Relaxed structures from a DFT study of S on Si's site at the antiphase boundary on (110) in SiC (F-43m)

They can include metastable forms and reference structures, such as a clean host or a free molecule. Learned potentials proposed many of the starting structures, and made any amorphous part.

A guest at one site (C176SSi175), relaxed in r2SCAN:
352
Lattice="6.1609 -8.7129 0 6.1609 8.7129 0 0 0 34.0665" pbc="T T T"
Si 4.614 -6.288 0.645
Si 7.707 -6.288 0.645
C 6.161 -5.205 0.662
Si 1.539 -1.94 0.662
Si 4.619 -1.943 0.661
Si 7.703 -1.943 0.661
Si 10.782 -1.94 0.662
C 3.079 -0.854 0.67
C 6.161 -0.856 0.672
C 9.243 -0.854 0.67
Si 4.622 2.411 0.667
Si 7.699 2.411 0.667
C 3.088 3.51 0.672
C 6.161 3.504 0.678
C 9.234 3.511 0.672
C 6.161 7.863 0.655
Si 6.161 -8.436 2.154
Si 3.073 -4.109 2.217
Si 6.161 -4.104 2.201
Si 9.249 -4.109 2.217
C 4.616 -3.027 2.196
C 7.706 -3.027 2.196
Si 3.082 0.238 2.21
Si 6.161 0.231 2.219
Si 9.239 0.238 2.21
C 1.547 1.337 2.174
C 4.621 1.321 2.2
C 7.7 1.321 2.2
C 10.775 1.337 2.174
Si 6.161 4.591 2.228
C 4.634 5.698 2.21
C 7.688 5.698 2.21
Si 4.62 -6.262 3.678
Si 7.701 -6.262 3.678
C 6.161 -5.194 3.746
Si 4.621 -1.954 3.739
Si 7.701 -1.954 3.739
Si 4.622 2.405 3.736
Si 7.699 2.405 3.736
C 6.161 7.926 3.721
Si 1.549 -1.947 3.757
Si 10.772 -1.947 3.757
C 3.076 -0.859 3.77
C 6.161 -0.866 3.771
C 9.245 -0.859 3.77
C 3.088 3.505 3.768
C 6.161 3.493 3.775
C 9.233 3.505 3.768
S 6.161 -8.389 5.168
C 4.617 -3.049 5.25
C 7.705 -3.049 5.25
C 1.503 1.337 5.171
C 4.606 1.307 5.245
C 7.715 1.307 5.245
C 10.818 1.337 5.171
Si 3.075 -4.126 5.34
Si 6.161 -4.124 5.323
Si 9.246 -4.126 5.34
Si 3.075 0.212 5.33
Si 6.161 0.219 5.33
Si 9.246 0.212 5.33
Si 6.161 4.584 5.336
C 4.635 5.676 5.261
C 7.687 5.676 5.261
Si 4.641 -6.359 6.794
Si 7.68 -6.359 6.794
Si 1.573 -2.03 6.84
Si 4.61 -1.983 6.787
Si 7.711 -1.983 6.787
Si 10.748 -2.03 6.84
Si 4.619 2.367 6.785
Si 7.702 2.367 6.785
C 6.161 -5.246 6.896
C 3.067 -0.871 6.902
C 6.161 -0.892 6.91
C 9.254 -0.871 6.902
C 3.071 3.447 6.901
C 9.251 3.447 6.901
C 6.161 3.462 6.903
C 6.161 7.436 7.365
C 6.161 -4.572 8.392
C 3.077 -0.215 8.397
C 6.161 -0.212 8.398
C 9.245 -0.215 8.397
C 3.054 4.088 8.417
C 6.161 4.141 8.392
C 9.267 4.088 8.417
Si 4.614 -3.488 8.529
Si 7.707 -3.488 8.529
Si 1.518 0.85 8.537
Si 10.804 0.85 8.537
Si 4.617 0.878 8.532
Si 7.705 0.878 8.532
Si 4.588 5.203 8.541
Si 7.734 5.203 8.541
C 6.161 8.445 8.502
Si 6.161 -5.691 9.978
Si 3.076 -1.33 9.98
Si 6.161 -1.324 9.977
Si 9.245 -1.33 9.98
Si 3.067 3.007 9.988
Si 6.161 3.034 9.977
Si 9.255 3.007 9.988
Si 6.161 7.369 10.043
C 4.621 -2.406 10.05
C 7.701 -2.406 10.05
C 1.529 1.932 10.061
C 4.621 1.949 10.057
C 7.701 1.949 10.057
C 10.792 1.932 10.061
C 4.616 6.296 10.062
C 7.705 6.296 10.062
C 6.161 -4.586 11.528
C 3.08 -0.23 11.532
C 6.161 -0.23 11.531
C 9.242 -0.23 11.532
C 3.076 4.122 11.532
C 6.161 4.125 11.533
C 9.246 4.122 11.532
Si 4.621 -3.499 11.566
Si 7.701 -3.499 11.566
Si 1.533 0.847 11.579
Si 10.788 0.847 11.579
Si 4.62 0.857 11.568
Si 7.702 0.857 11.568
Si 4.617 5.209 11.572
Si 7.705 5.209 11.572
C 6.161 8.469 11.582
Si 6.161 -5.677 13.083
C 4.621 -2.408 13.099
C 7.7 -2.408 13.099
Si 3.079 -1.323 13.084
Si 6.161 -1.321 13.083
Si 9.242 -1.323 13.084
C 1.539 1.948 13.104
C 4.62 1.948 13.101
C 7.702 1.948 13.101
C 10.782 1.948 13.104
Si 3.078 3.034 13.085
Si 6.161 3.035 13.084
Si 9.244 3.034 13.085
C 4.618 6.299 13.107
C 7.703 6.299 13.107
Si 6.161 7.384 13.112
C 6.161 -4.582 14.627
Si 4.621 -3.493 14.633
Si 7.701 -3.493 14.633
C 3.08 -0.226 14.628
C 6.161 -0.226 14.627
C 9.242 -0.226 14.628
Si 1.539 0.862 14.638
Si 4.62 0.863 14.634
Si 7.702 0.863 14.634
Si 10.783 0.862 14.638
C 3.079 4.129 14.63
C 6.161 4.129 14.629
C 9.243 4.129 14.63
Si 4.619 5.217 14.638
Si 7.703 5.217 14.638
C 6.161 8.484 14.646
Si 6.161 -5.669 16.171
C 4.62 -2.401 16.17
C 7.701 -2.401 16.17
Si 3.08 -1.313 16.171
Si 6.161 -1.312 16.17
Si 9.242 -1.313 16.171
C 1.54 1.955 16.173
C 4.62 1.955 16.171
C 7.701 1.955 16.171
C 10.782 1.955 16.173
Si 3.079 3.043 16.172
Si 6.161 3.043 16.171
Si 9.242 3.043 16.172
C 4.62 6.31 16.174
C 7.701 6.31 16.174
Si 6.161 7.399 16.181
C 6.161 -4.574 17.714
Si 4.62 -3.485 17.707
Si 7.701 -3.485 17.707
C 3.08 -0.219 17.715
C 6.161 -0.218 17.714
C 9.241 -0.219 17.715
Si 1.54 0.871 17.709
Si 4.62 0.871 17.707
Si 7.701 0.871 17.707
Si 10.782 0.87 17.709
C 3.08 4.138 17.715
C 6.161 4.137 17.715
C 9.241 4.138 17.715
Si 4.62 5.226 17.709
Si 7.701 5.226 17.709
C 6.161 8.494 17.721
C 4.62 -2.393 19.24
C 7.701 -2.393 19.24
C 1.54 1.963 19.242
C 4.62 1.963 19.241
C 7.701 1.963 19.241
C 10.781 1.963 19.242
C 4.62 6.319 19.242
C 7.701 6.319 19.242
Si 6.161 -5.662 19.257
Si 3.08 -1.306 19.257
Si 6.161 -1.306 19.256
Si 9.241 -1.306 19.257
Si 3.08 3.05 19.257
Si 6.161 3.05 19.257
Si 9.241 3.05 19.257
Si 6.161 7.407 19.261
C 6.161 -4.565 20.809
Si 4.62 -3.478 20.772
Si 7.701 -3.478 20.772
C 3.08 -0.209 20.809
C 6.161 -0.208 20.809
C 9.241 -0.209 20.809
Si 1.54 0.878 20.773
Si 4.62 0.878 20.772
Si 7.701 0.878 20.773
Si 10.782 0.878 20.773
C 3.08 4.148 20.809
C 6.161 4.148 20.809
C 9.241 4.148 20.809
Si 4.62 5.234 20.773
Si 7.701 5.234 20.773
C 6.161 8.504 20.811
C 4.62 -2.383 22.285
C 7.701 -2.383 22.285
C 1.54 1.974 22.285
C 4.62 1.974 22.285
C 7.701 1.974 22.285
C 10.781 1.974 22.285
C 4.621 6.33 22.286
C 7.701 6.33 22.286
Si 6.161 -5.657 22.359
Si 3.08 -1.301 22.359
Si 6.161 -1.301 22.359
Si 9.241 -1.301 22.359
Si 3.08 3.055 22.359
Si 6.161 3.055 22.359
Si 9.241 3.055 22.359
Si 6.161 7.412 22.36
Si 4.62 -3.46 23.808
Si 7.701 -3.46 23.808
Si 1.54 0.896 23.808
Si 4.62 0.896 23.809
Si 7.701 0.896 23.809
Si 10.781 0.896 23.808
Si 4.62 5.252 23.809
Si 7.701 5.252 23.809
C 6.161 -4.553 23.939
C 3.08 -0.197 23.939
C 6.161 -0.197 23.939
C 9.241 -0.197 23.939
C 3.08 4.16 23.939
C 6.161 4.159 23.94
C 9.241 4.16 23.939
C 6.161 8.516 23.94
C 6.161 -5.236 25.425
C 3.08 -0.88 25.426
C 6.161 -0.88 25.426
C 9.241 -0.88 25.426
C 3.08 3.477 25.426
C 6.161 3.476 25.427
C 9.241 3.477 25.426
C 6.161 7.833 25.426
Si 4.62 -6.329 25.553
Si 7.701 -6.33 25.553
Si 1.54 -1.973 25.554
Si 4.62 -1.973 25.553
Si 7.701 -1.973 25.553
Si 10.781 -1.973 25.554
Si 4.62 2.383 25.554
Si 7.701 2.383 25.554
Si 6.161 -8.488 27.002
Si 3.08 -4.132 27.003
Si 6.161 -4.132 27.002
Si 9.241 -4.132 27.003
Si 3.08 0.224 27.003
Si 6.161 0.224 27.003
Si 9.241 0.224 27.003
Si 6.161 4.581 27.004
C 4.62 -3.05 27.08
C 7.701 -3.05 27.08
C 1.54 1.306 27.079
C 4.62 1.306 27.081
C 7.701 1.306 27.081
C 10.781 1.306 27.079
C 4.621 5.662 27.08
C 7.701 5.662 27.08
Si 4.62 -6.311 28.587
Si 7.701 -6.311 28.587
C 6.161 -5.224 28.554
Si 1.54 -1.955 28.59
Si 4.62 -1.955 28.589
Si 7.701 -1.955 28.589
Si 10.782 -1.955 28.59
C 3.08 -0.868 28.556
C 6.161 -0.868 28.557
C 9.241 -0.868 28.556
Si 4.621 2.401 28.59
Si 7.701 2.401 28.59
C 3.081 3.488 28.556
C 6.161 3.488 28.558
C 9.241 3.488 28.556
C 6.161 7.845 28.554
Si 6.161 -8.483 30.101
Si 3.08 -4.127 30.105
Si 6.161 -4.127 30.102
Si 9.242 -4.127 30.105
C 4.62 -3.04 30.124
C 7.701 -3.04 30.124
Si 3.08 0.229 30.105
Si 6.161 0.228 30.106
Si 9.241 0.229 30.105
C 1.54 1.317 30.121
C 4.621 1.316 30.126
C 7.701 1.316 30.126
C 10.781 1.317 30.121
Si 6.161 4.585 30.107
C 4.621 5.673 30.125
C 7.701 5.673 30.125
Si 4.62 -6.302 31.649
Si 7.702 -6.302 31.649
C 6.161 -5.214 31.646
C 6.161 7.855 31.645
Si 1.539 -1.948 31.655
Si 4.62 -1.948 31.654
Si 7.701 -1.948 31.654
Si 10.782 -1.948 31.655
C 3.08 -0.859 31.651
C 6.161 -0.859 31.652
C 9.242 -0.859 31.651
Si 4.621 2.407 31.657
Si 7.7 2.408 31.657
C 3.082 3.498 31.651
C 6.161 3.497 31.654
C 9.24 3.498 31.651
Si 6.161 -8.473 33.177
Si 3.077 -4.119 33.191
Si 6.161 -4.118 33.185
Si 9.244 -4.119 33.191
C 4.619 -3.033 33.193
C 7.703 -3.033 33.193
Si 3.081 0.235 33.191
Si 6.161 0.233 33.194
Si 9.241 0.235 33.191
C 1.542 1.326 33.186
C 4.621 1.323 33.196
C 7.7 1.323 33.196
C 10.78 1.326 33.186
Si 6.161 4.59 33.196
C 4.623 5.681 33.196
C 7.699 5.681 33.196

A guest at one site (C176SSi175), relaxed in r2SCAN:
352
Lattice="6.1609 -8.7129 0 6.1609 8.7129 0 0 0 34.0665" pbc="T T T"
Si 7.701 -6.372 0.679
Si 4.626 -6.34 0.663
C 6.168 -5.257 0.665
Si 1.54 -1.982 0.659
Si 4.624 -1.989 0.659
Si 7.701 -1.982 0.658
Si 10.778 -1.989 0.659
C 3.093 -0.912 0.664
C 6.163 -0.895 0.672
C 9.239 -0.896 0.672
Si 4.616 2.373 0.663
Si 7.701 2.376 0.663
C 3.074 3.456 0.665
C 6.159 3.463 0.672
C 9.243 3.463 0.672
C 6.148 7.801 0.664
C 1.54 1.229 2.126
Si 6.189 -8.504 2.2
Si 3.082 -4.156 2.212
Si 6.168 -4.157 2.18
Si 9.235 -4.157 2.18
C 4.629 -3.076 2.208
C 7.701 -3.071 2.203
Si 3.052 0.208 2.2
Si 6.157 0.199 2.211
Si 9.245 0.199 2.211
C 4.616 1.282 2.195
C 7.701 1.289 2.201
C 10.787 1.282 2.195
Si 6.159 4.557 2.212
C 4.613 5.637 2.208
C 7.701 5.644 2.201
Si 4.612 -6.358 3.717
Si 1.54 -1.972 3.73
Si 4.622 -1.974 3.733
Si 7.701 -1.967 3.736
Si 10.78 -1.974 3.733
Si 4.629 2.355 3.717
Si 7.701 2.38 3.733
C 6.139 -5.203 3.796
C 3.082 -0.889 3.763
C 6.16 -0.885 3.77
C 9.242 -0.885 3.77
C 3.103 3.51 3.796
C 6.15 3.471 3.773
C 9.252 3.471 3.773
C 6.16 7.824 3.763
S 7.701 -6.023 4.154
C 4.616 1.298 5.248
C 10.787 1.298 5.248
C 7.701 5.65 5.249
Si 6.146 -8.514 5.301
Si 3.083 -4.142 5.327
C 4.617 -3.05 5.261
C 7.701 -3.038 5.259
Si 3.096 0.199 5.301
Si 6.162 0.211 5.323
Si 9.24 0.211 5.322
C 1.54 1.306 5.303
C 7.701 1.295 5.251
Si 6.159 4.571 5.327
C 4.625 5.662 5.261
Si 6.166 -4.114 5.366
Si 9.236 -4.114 5.366
Si 4.619 -6.333 6.781
Si 7.701 -6.3 6.813
Si 1.54 -1.977 6.771
Si 4.614 -1.967 6.781
Si 7.701 -1.964 6.784
Si 10.789 -1.967 6.781
Si 4.623 2.38 6.781
Si 7.701 2.379 6.776
C 6.153 -5.233 6.929
C 3.07 -0.871 6.906
C 6.157 -0.877 6.912
C 9.245 -0.877 6.912
C 3.088 3.48 6.929
C 6.161 3.472 6.906
C 9.241 3.472 6.906
C 6.172 7.842 6.906
C 6.157 -4.542 8.409
C 3.079 -0.191 8.393
C 6.16 -0.192 8.398
C 9.242 -0.192 8.398
C 3.084 4.171 8.409
C 6.161 4.161 8.393
C 9.241 4.161 8.393
C 6.162 8.522 8.393
Si 4.615 -3.452 8.53
Si 7.701 -3.449 8.534
Si 1.54 0.904 8.539
Si 4.62 0.9 8.526
Si 7.701 0.901 8.527
Si 10.782 0.9 8.526
Si 4.626 5.261 8.53
Si 7.701 5.256 8.522
Si 6.16 -5.647 9.985
Si 3.079 -1.292 9.975
Si 6.16 -1.292 9.979
Si 9.242 -1.292 9.979
Si 3.082 3.066 9.985
Si 6.161 3.063 9.976
Si 9.241 3.063 9.976
C 7.701 6.337 10.047
Si 6.162 7.42 9.975
C 4.619 -2.373 10.053
C 7.701 -2.372 10.056
C 1.54 1.985 10.061
C 4.62 1.981 10.05
C 7.701 1.981 10.05
C 10.782 1.981 10.05
C 4.623 6.34 10.053
C 6.161 -4.553 11.534
C 3.08 -0.197 11.528
C 6.16 -0.197 11.529
C 9.242 -0.197 11.529
C 3.081 4.16 11.534
C 6.161 4.159 11.527
C 9.241 4.159 11.527
C 6.162 8.516 11.528
Si 4.62 -3.467 11.566
Si 7.701 -3.466 11.569
Si 1.54 0.89 11.57
Si 4.62 0.889 11.565
Si 7.701 0.889 11.565
Si 10.782 0.889 11.565
Si 4.621 5.246 11.566
Si 7.701 5.245 11.563
Si 6.161 -5.648 13.084
C 4.62 -2.379 13.098
C 7.701 -2.379 13.099
Si 3.08 -1.292 13.081
Si 6.161 -1.291 13.082
Si 9.242 -1.291 13.082
C 1.54 1.977 13.101
C 4.62 1.977 13.097
C 7.701 1.977 13.097
C 10.782 1.977 13.097
Si 3.08 3.065 13.084
Si 6.161 3.064 13.081
Si 9.242 3.064 13.08
C 4.621 6.334 13.098
C 7.701 6.333 13.096
Si 6.161 7.421 13.081
C 6.161 -4.558 14.626
Si 4.621 -3.469 14.632
Si 7.701 -3.469 14.633
C 3.08 -0.202 14.624
C 6.161 -0.202 14.624
C 9.242 -0.202 14.624
Si 1.54 0.887 14.633
Si 4.621 0.888 14.631
Si 7.701 0.888 14.631
Si 10.782 0.888 14.631
C 3.081 4.155 14.626
C 6.161 4.154 14.623
C 9.241 4.154 14.623
Si 4.621 5.244 14.632
Si 7.701 5.244 14.63
C 6.161 8.511 14.624
Si 6.161 -5.65 16.169
C 4.621 -2.382 16.168
C 7.701 -2.382 16.168
Si 3.081 -1.294 16.168
Si 6.161 -1.293 16.168
Si 9.242 -1.293 16.168
C 1.54 1.974 16.169
C 4.621 1.974 16.167
C 7.701 1.974 16.167
C 10.782 1.974 16.167
Si 3.08 3.063 16.169
Si 6.161 3.063 16.168
Si 9.241 3.063 16.168
C 4.621 6.331 16.168
C 7.701 6.331 16.167
Si 6.161 7.419 16.168
C 6.161 -4.561 17.711
Si 4.621 -3.472 17.705
Si 7.701 -3.472 17.705
C 3.08 -0.205 17.711
C 6.161 -0.205 17.711
C 9.241 -0.205 17.711
Si 1.54 0.884 17.705
Si 4.621 0.885 17.704
Si 7.701 0.885 17.704
Si 10.782 0.885 17.704
C 3.08 4.152 17.711
C 6.161 4.152 17.711
C 9.241 4.152 17.711
Si 4.621 5.241 17.705
Si 7.701 5.241 17.704
C 6.161 8.508 17.711
C 4.621 -2.385 19.238
C 7.701 -2.385 19.238
C 1.54 1.971 19.238
C 4.621 1.971 19.237
C 7.701 1.971 19.237
C 10.782 1.971 19.237
C 4.621 6.328 19.238
C 7.701 6.328 19.237
Si 6.161 -5.654 19.255
Si 3.081 -1.298 19.254
Si 6.161 -1.298 19.255
Si 9.241 -1.297 19.255
Si 3.08 3.059 19.255
Si 6.161 3.059 19.254
Si 9.241 3.059 19.254
Si 6.161 7.415 19.254
C 6.161 -4.562 20.806
Si 4.621 -3.476 20.77
Si 7.701 -3.476 20.771
C 3.08 -0.206 20.805
C 6.161 -0.206 20.806
C 9.241 -0.206 20.806
Si 1.54 0.881 20.77
Si 4.621 0.881 20.77
Si 7.701 0.881 20.77
Si 10.782 0.881 20.77
C 3.08 4.15 20.806
C 6.161 4.15 20.806
C 9.241 4.15 20.806
Si 4.621 5.237 20.77
Si 7.701 5.237 20.77
C 6.161 8.507 20.805
C 4.621 -2.386 22.283
C 7.701 -2.385 22.283
C 1.54 1.971 22.282
C 4.621 1.971 22.283
C 7.701 1.971 22.283
C 10.782 1.971 22.283
C 4.621 6.327 22.283
C 7.701 6.327 22.283
Si 6.161 -5.661 22.357
Si 3.08 -1.304 22.357
Si 6.161 -1.304 22.358
Si 9.241 -1.304 22.358
Si 3.08 3.052 22.357
Si 6.161 3.052 22.358
Si 9.241 3.052 22.358
Si 6.161 7.409 22.357
Si 4.621 -3.469 23.807
Si 7.701 -3.469 23.807
Si 1.54 0.888 23.806
Si 4.621 0.888 23.807
Si 7.701 0.888 23.807
Si 10.782 0.888 23.807
Si 4.621 5.244 23.807
Si 7.701 5.244 23.807
C 6.161 -4.562 23.936
C 3.08 -0.206 23.936
C 6.161 -0.206 23.937
C 9.241 -0.206 23.937
C 3.08 4.15 23.936
C 6.161 4.15 23.937
C 9.242 4.15 23.937
C 6.161 8.507 23.936
C 6.161 -5.252 25.421
C 3.081 -0.896 25.421
C 6.161 -0.895 25.422
C 9.241 -0.895 25.422
C 3.08 3.461 25.421
C 6.161 3.461 25.422
C 9.242 3.461 25.422
C 6.161 7.817 25.421
Si 4.621 -6.345 25.553
Si 7.701 -6.345 25.551
Si 1.54 -1.989 25.553
Si 4.621 -1.989 25.553
Si 7.701 -1.989 25.553
Si 10.782 -1.989 25.553
Si 4.621 2.368 25.553
Si 7.701 2.368 25.553
Si 6.161 -8.51 27.001
Si 3.081 -4.154 27.002
Si 6.161 -4.154 27.002
Si 9.241 -4.154 27.002
Si 3.08 0.202 27.001
Si 6.161 0.203 27.003
Si 9.242 0.203 27.003
Si 6.161 4.559 27.002
C 4.621 -3.072 27.075
C 7.701 -3.072 27.075
C 1.54 1.284 27.072
C 4.621 1.284 27.075
C 7.701 1.285 27.076
C 10.782 1.284 27.075
C 4.621 5.641 27.075
C 7.701 5.64 27.075
Si 4.621 -6.338 28.589
Si 7.701 -6.339 28.585
C 6.161 -5.252 28.551
Si 1.54 -1.982 28.589
Si 4.621 -1.982 28.589
Si 7.701 -1.981 28.59
Si 10.782 -1.982 28.589
C 3.081 -0.896 28.551
C 6.161 -0.895 28.553
C 9.241 -0.895 28.553
Si 4.62 2.375 28.589
Si 7.701 2.375 28.59
C 3.08 3.461 28.551
C 6.161 3.461 28.553
C 9.242 3.461 28.553
C 6.161 7.817 28.551
Si 6.162 -8.517 30.104
Si 3.081 -4.16 30.106
Si 6.162 -4.16 30.104
Si 9.241 -4.16 30.104
C 4.622 -3.072 30.121
C 7.701 -3.071 30.121
Si 3.08 0.195 30.104
Si 6.161 0.197 30.106
Si 9.242 0.197 30.106
C 1.54 1.282 30.112
C 4.62 1.284 30.121
C 7.701 1.285 30.122
C 10.782 1.284 30.121
Si 6.161 4.553 30.106
C 4.62 5.64 30.121
C 7.701 5.64 30.121
Si 7.701 -6.348 31.649
C 6.163 -5.254 31.643
C 3.082 -0.898 31.646
C 6.161 -0.894 31.65
C 9.241 -0.894 31.65
C 3.079 3.458 31.643
C 6.16 3.46 31.649
C 9.242 3.461 31.649
C 6.16 7.815 31.646
Si 4.623 -6.342 31.656
Si 1.54 -1.985 31.655
Si 4.621 -1.986 31.656
Si 7.701 -1.984 31.655
Si 10.781 -1.986 31.656
Si 4.619 2.371 31.656
Si 7.701 2.373 31.656
Si 6.165 -8.522 33.193
Si 3.082 -4.161 33.191
Si 6.166 -4.168 33.186
Si 9.236 -4.168 33.186
C 4.627 -3.08 33.191
C 7.701 -3.074 33.192
Si 3.077 0.191 33.192
Si 6.16 0.197 33.193
Si 9.243 0.197 33.193
C 1.54 1.282 33.174
C 4.619 1.283 33.194
C 7.701 1.285 33.195
C 10.783 1.283 33.194
Si 6.16 4.552 33.191
C 4.614 5.633 33.191
C 7.701 5.637 33.191
